Relaxed point defects in Nb2N (P-31m)

Each is one defect in a periodic cell, named by the atoms that it adds and removes. Nearby atoms may have rearranged, and its site needn't be the most stable one. Unless it was free, the lattice is the bulk crystal's, which may come from another functional.

One N vacancy (N23Nb48), relaxed in r2SCAN:
71
Lattice="0 0 -9.9545 -5.3029 -9.1849 0 -5.3029 9.1849 0" pbc="T T T"
Nb -6.177 -4.581 -8.712
Nb -8.834 -3.065 -8.716
Nb -3.543 -3.061 -8.72
Nb -6.183 -1.528 -8.717
Nb -0.883 -1.526 -8.716
Nb -8.834 0.006 -8.72
Nb -3.54 0.002 -8.717
Nb -6.186 1.526 -8.717
Nb -0.899 1.534 -8.712
Nb -8.833 3.047 -8.712
Nb -3.532 3.055 -8.72
Nb -6.192 4.591 -8.716
N -5.303 -3.053 -7.466
N -7.958 -1.533 -7.466
N -2.648 -1.533 -7.466
N -7.947 1.527 -7.466
N -2.659 1.527 -7.466
N -5.303 3.066 -7.466
N -5.303 6.123 -7.466
Nb -4.429 -4.581 -6.22
Nb -7.063 -3.061 -6.212
Nb -1.772 -3.065 -6.215
Nb -9.723 -1.526 -6.215
Nb -4.423 -1.528 -6.215
Nb -7.066 0.002 -6.215
Nb -1.772 0.006 -6.212
Nb -9.707 1.534 -6.22
Nb -4.42 1.526 -6.215
Nb -1.773 3.047 -6.22
Nb -7.074 3.055 -6.212
Nb -4.414 4.591 -6.215
N -7.947 -4.59 -4.977
N -5.303 0 -4.974
N -0.005 0.005 -4.977
N -7.956 4.585 -4.977
Nb -3.537 -6.126 -3.741
Nb -6.184 -4.593 -3.741
Nb -8.839 -3.054 -3.741
Nb -3.541 -3.069 -3.745
Nb -6.188 -1.534 -3.742
Nb -0.89 -1.535 -3.741
Nb -8.842 0.009 -3.745
Nb -3.532 0 -3.742
Nb -6.188 1.533 -3.742
Nb -0.885 1.534 -3.741
Nb -3.526 3.06 -3.745
Nb -6.18 4.589 -3.741
N -5.303 -6.123 -2.489
N -5.303 -3.064 -2.489
N -7.956 -1.532 -2.489
N -2.65 -1.532 -2.489
N -7.957 1.532 -2.489
N -2.649 1.532 -2.489
N -5.303 3.064 -2.489
N -5.303 6.123 -2.489
Nb -4.418 -7.651 -1.236
Nb -4.422 -4.593 -1.236
Nb -7.065 -3.069 -1.232
Nb -1.767 -3.054 -1.236
Nb -9.716 -1.535 -1.236
Nb -4.418 -1.534 -1.235
Nb -7.074 0 -1.235
Nb -1.764 0.009 -1.232
Nb -4.417 1.533 -1.235
Nb -7.08 3.06 -1.232
Nb -1.766 3.059 -1.236
Nb -4.426 4.589 -1.236
N -2.659 -4.59 0
N -10.6 0.005 0
N -5.303 0 -0.003
N -2.65 4.585 0
